Relaxed point defects in Ga2SiS (I-42d)

Each is one defect in a periodic cell, named by the atoms that it adds and removes. Nearby atoms may have rearranged, and its site needn't be the most stable one. Unless it was free, the lattice is the bulk crystal's, which may come from another functional.

Zn in place of one Ga atom (Ga23S12Si12Zn, charge -1), relaxed in r2SCAN:
48
Lattice="2.768 -8.3039 -5.617 2.768 8.3039 -5.617 8.3039 -2.768 5.617" pbc="T T T"
Si 5.527 -2.754 -8.428
S 8.319 -0.015 -8.412
Ga 4.166 -4.09 -7.015
Ga 6.933 -1.436 -7.033
Ga 4.153 1.481 -7.031
Si 2.795 -8.257 -5.578
S 5.571 -5.513 -5.648
Si 8.305 -2.759 -5.62
S 5.537 0.004 -5.616
S 5.531 5.554 -5.601
Zn 4.172 -6.905 -4.222
Ga 6.988 -4.158 -4.229
Ga 12.53 -4.129 -4.234
Ga 4.086 -1.38 -4.219
Ga 9.629 -1.374 -4.222
Ga 6.987 1.388 -4.22
Ga 4.081 4.176 -4.219
Si 2.794 -5.581 -2.849
Si 8.296 -5.547 -2.805
S 5.524 -2.78 -2.82
S 11.056 -2.76 -2.81
Si 2.762 -0.01 -2.798
Si 8.295 -0.007 -2.809
S 5.529 2.772 -2.823
S 11.05 2.762 -2.825
Ga 9.696 -9.787 -1.39
Ga 6.905 -6.891 -1.411
Ga 4.098 -4.232 -1.416
Ga 9.691 -4.217 -1.411
Ga 1.343 -1.306 -1.381
Ga 6.899 -1.333 -1.409
Ga 4.142 1.34 -1.403
Ga 9.679 1.324 -1.409
Ga 6.914 4.215 -1.41
S 8.305 -8.306 0
Si 5.528 -5.533 -0.025
Si 11.066 -5.542 0.001
S 8.304 -2.768 -0.002
Si 5.522 -0.002 -0.002
Si 11.063 0.01 0.002
S 8.297 2.767 -0.006
Ga 9.76 -6.936 1.434
Ga 6.848 -4.161 1.39
Ga 4.205 -1.379 1.431
Ga 9.752 -1.378 1.418
Ga 6.854 1.383 1.397
Si 5.541 -2.778 2.802
S 8.295 0.002 2.806

Zn in place of one Ga atom (Ga23S12Si12Zn, charge +1), relaxed in r2SCAN:
48
Lattice="2.768 -8.3039 -5.617 2.768 8.3039 -5.617 8.3039 -2.768 5.617" pbc="T T T"
Si 5.439 2.628 -8.504
Si 5.534 -2.763 -8.431
S 8.349 -0.047 -8.393
Ga 4.184 -4.119 -7.025
Ga 6.925 -1.455 -7.019
Ga 4.129 1.348 -7.02
S 5.593 -5.533 -5.64
Si 2.778 -2.796 -5.623
Si 8.315 -2.771 -5.623
S 5.527 -0.025 -5.6
S 11.05 -0.001 -5.63
Si 2.782 2.785 -5.636
S 5.536 5.502 -5.648
Si 13.767 -2.637 -5.509
Zn 4.351 -7.001 -4.259
Ga 7.022 -4.171 -4.226
Ga 12.485 -4.142 -4.185
Ga 4.08 -1.424 -4.205
Ga 9.607 -1.373 -4.219
Ga 6.974 1.386 -4.222
Ga 4.096 4.161 -4.23
Si 8.312 -5.567 -2.813
S 5.544 -2.797 -2.833
S 11.016 -2.791 -2.785
Si 2.801 0.026 -2.801
Si 8.296 0.004 -2.806
S 5.554 2.8 -2.841
Ga 4.183 -4.305 -1.509
Ga 9.672 -9.714 -1.429
Ga 6.929 -6.887 -1.419
Ga 9.668 -4.251 -1.393
Ga 6.924 -1.358 -1.408
Ga 9.692 1.341 -1.423
Ga 4.209 1.358 -1.434
Ga 6.931 4.221 -1.414
Ga 1.444 -1.239 -1.33
Si 5.549 -5.562 -0.021
S 8.325 -2.781 -0.003
Si 5.562 0.002 -0.024
S 8.324 2.783 -0.011
Ga 9.726 -6.933 1.367
Ga 6.87 -4.156 1.378
Ga 4.23 -1.395 1.372
Ga 9.767 -1.39 1.386
Ga 6.878 1.378 1.394
Si 5.563 -2.782 2.796
S 8.326 0 2.798
S 8.33 -5.495 2.854

Zn in place of one Ga atom (Ga23S12Si12Zn, atomic moments summing to 0.5 μB), relaxed in r2SCAN:
48
Lattice="2.768 -8.3039 -5.617 2.768 8.3039 -5.617 8.3039 -2.768 5.617" pbc="T T T"
Si 5.473 2.685 -8.48
Si 5.523 -2.76 -8.434
S 8.321 -0.027 -8.409
Ga 4.162 -4.103 -7.025
Ga 6.919 -1.445 -7.032
Ga 4.121 1.403 -7.024
S 5.566 -5.519 -5.643
Si 8.302 -2.762 -5.626
Si 13.79 -2.682 -5.559
S 5.522 -0.011 -5.615
S 11.05 0.001 -5.629
Zn 4.244 -6.944 -4.24
Ga 6.995 -4.159 -4.229
Ga 12.494 -4.138 -4.207
Ga 4.07 -1.397 -4.216
Ga 9.61 -1.373 -4.22
Ga 6.965 1.387 -4.221
Ga 4.083 4.17 -4.226
Si 8.293 -5.556 -2.816
S 5.523 -2.782 -2.832
S 11.022 -2.782 -2.8
Si 2.77 0.011 -2.808
Si 8.287 0.002 -2.813
S 5.527 2.783 -2.828
Ga 4.144 -4.267 -1.469
Ga 9.671 -9.735 -1.424
Ga 6.906 -6.885 -1.418
Ga 9.662 -4.235 -1.401
Ga 1.39 -1.261 -1.355
Ga 6.902 -1.339 -1.413
Ga 4.159 1.344 -1.417
Ga 9.679 1.332 -1.419
Ga 6.914 4.219 -1.415
Si 11.064 -5.551 -0.009
Si 5.528 -5.549 -0.022
S 2.755 -2.78 -0.026
S 8.302 -2.77 -0.006
Si 5.529 -0.002 -0.015
Si 11.069 0.016 -0.013
S 8.304 2.775 -0.014
Ga 9.723 -6.924 1.392
Ga 6.852 -4.155 1.382
Ga 4.202 -1.388 1.392
Ga 9.75 -1.38 1.394
Ga 6.855 1.384 1.388
S 8.302 -5.512 2.827
Si 5.539 -2.778 2.792
S 8.3 0.005 2.791

One S vacancy (Ga32S15Si16), relaxed in HSE06:
63
Lattice="-11.1074 0 0 0 -11.1074 0 5.5537 5.5537 11.2645" pbc="T T T"
S -2.774 -8.342 0.009
Si -5.554 -5.554 0.009
Si 0 -5.554 0
S -8.333 -2.765 0.009
Si -5.554 0 0
Ga -9.767 -9.722 1.394
Ga -4.219 -9.729 1.414
Ga -1.333 -6.964 1.423
Ga -6.873 -6.939 1.423
Ga -4.234 -4.168 1.423
Ga -9.774 -4.143 1.423
Ga -6.889 -1.378 1.414
Ga -1.34 -1.385 1.394
Si 0.015 -8.355 2.821
Si -5.55 -8.342 2.824
S -2.769 -5.558 2.832
S -8.339 -5.55 2.832
Si -5.558 -2.765 2.824
Si -0.015 -2.752 2.821
S -8.345 -0.002 2.809
S -2.763 0.002 2.809
Ga -4.137 -7.036 4.23
Ga 1.381 -7.007 4.227
Ga -6.97 -4.071 4.23
Ga -1.381 -4.101 4.227
Ga -4.147 -1.444 4.22
Ga -6.96 1.444 4.22
Ga 1.282 -1.347 4.263
Ga -1.282 1.347 4.263
S -5.554 -5.554 5.632
S 0 -5.554 5.631
Si -2.718 -2.718 5.634
Si 2.718 -2.718 5.63
S -5.554 0 5.634
Si -2.718 2.718 5.63
Si 2.718 2.718 5.634
Ga -7.036 -6.97 7.035
Ga -1.444 -6.96 7.044
Ga -4.071 -4.137 7.035
Ga 1.444 -4.147 7.044
Ga -7.007 -1.381 7.038
Ga -1.347 -1.282 7.001
Ga 1.347 1.282 7.001
Ga -4.101 1.381 7.038
Si 2.765 -5.558 8.441
Si -2.765 -5.55 8.441
S -5.55 -2.769 8.432
Si -2.752 0.015 8.443
Si 2.752 -0.015 8.443
S -5.558 2.769 8.432
S -0.002 -2.763 8.455
S 0.002 2.763 8.455
Ga 4.168 -4.234 9.841
Ga -4.143 -1.333 9.842
Ga 4.143 1.333 9.842
Ga -4.168 4.234 9.841
Ga -1.378 -4.219 9.85
Ga 1.385 -1.34 9.871
Ga -1.385 1.34 9.871
Ga 1.378 4.219 9.85
Si -5.554 -5.554 11.256
S -2.765 -2.774 11.256
S 2.765 2.774 11.256
